Relaxed structures: Cmcm BaPdS2(010) on Fd-3m Si(111)

2 cells of BaPdS2(010) on 6 of Si(111), with [100] along [1-21]; the film is strained by +2.8% and −1.8% in the plane and +0.0% along its normal. The learned potential PET-MAD placed the film on the substrate, for up to three pairs of terminations. DFT then relaxed up to 6 Å on each side of the interface, with the rest of the substrate held and the rest of the film rigid, and the same atoms of each slab alone.

The strained slab of Cmcm BaPdS2(010) alone (20 Ba, 20 Pd and 40 S atoms), relaxed in r2SCAN+rVV10:
80
Lattice="0 6.6516 0 -11.5209 0 0 0 0 38.4" pbc="T T F"
Ba -5.787 0.686 7.104
Ba -0.026 0.681 7.104
S -8.658 2.432 7.491
S -2.897 2.432 7.491
S -8.658 5.585 7.488
S -2.898 5.585 7.489
Pd -10.095 4.009 8.51
Pd -7.22 4.009 8.509
Pd -4.335 4.008 8.51
Pd -1.46 4.009 8.509
S -5.778 2.417 9.545
S -0.017 2.418 9.543
S -5.777 5.6 9.544
S -0.017 5.6 9.545
Ba -8.662 0.679 10.136
Ba -2.902 0.678 10.136
Ba -5.778 4.004 12.254
Ba -0.018 4.004 12.254
S -8.658 2.269 12.86
S -2.897 2.269 12.86
S -8.659 5.739 12.86
S -2.898 5.739 12.86
Pd -10.096 0.68 13.873
Pd -7.217 0.678 13.864
Pd -4.335 0.68 13.873
Pd -1.457 0.678 13.864
S -5.779 2.269 14.876
S -0.018 2.269 14.876
S -5.777 5.74 14.876
S -0.017 5.74 14.876
Ba -8.658 4.005 15.482
Ba -2.898 4.005 15.482
Ba -5.778 0.678 17.586
Ba -0.018 0.678 17.586
S -8.659 2.414 18.192
S -2.898 2.414 18.192
S -8.658 5.595 18.192
S -2.897 5.595 18.192
Pd -10.096 4.005 19.204
Pd -7.217 4.003 19.196
Pd -4.335 4.005 19.204
Pd -1.457 4.003 19.196
S -5.777 2.414 20.208
S -0.017 2.414 20.208
S -5.779 5.594 20.208
S -0.018 5.594 20.208
Ba -8.658 0.679 20.814
Ba -2.898 0.679 20.814
Ba -5.778 4.004 22.918
Ba -0.018 4.004 22.918
S -8.658 2.269 23.524
S -2.897 2.269 23.524
S -8.659 5.739 23.523
S -2.898 5.739 23.523
Pd -10.096 0.68 24.536
Pd -7.217 0.678 24.528
Pd -4.335 0.68 24.536
Pd -1.457 0.678 24.528
S -5.779 2.269 25.54
S -0.018 2.269 25.54
S -5.777 5.74 25.54
S -0.017 5.74 25.54
Ba -8.658 4.005 26.146
Ba -2.898 4.005 26.146
Ba -5.776 0.678 28.253
Ba -0.015 0.678 28.253
S -8.66 2.41 28.851
S -2.9 2.41 28.851
S -8.658 5.61 28.852
S -2.897 5.61 28.852
Pd -10.103 4.012 29.896
Pd -7.215 4.01 29.892
Pd -4.343 4.012 29.896
Pd -1.455 4.01 29.892
S -5.779 2.424 30.924
S -0.019 2.424 30.924
S -5.781 5.596 30.929
S -0.021 5.596 30.929
Ba -8.665 0.685 31.301
Ba -2.904 0.685 31.301
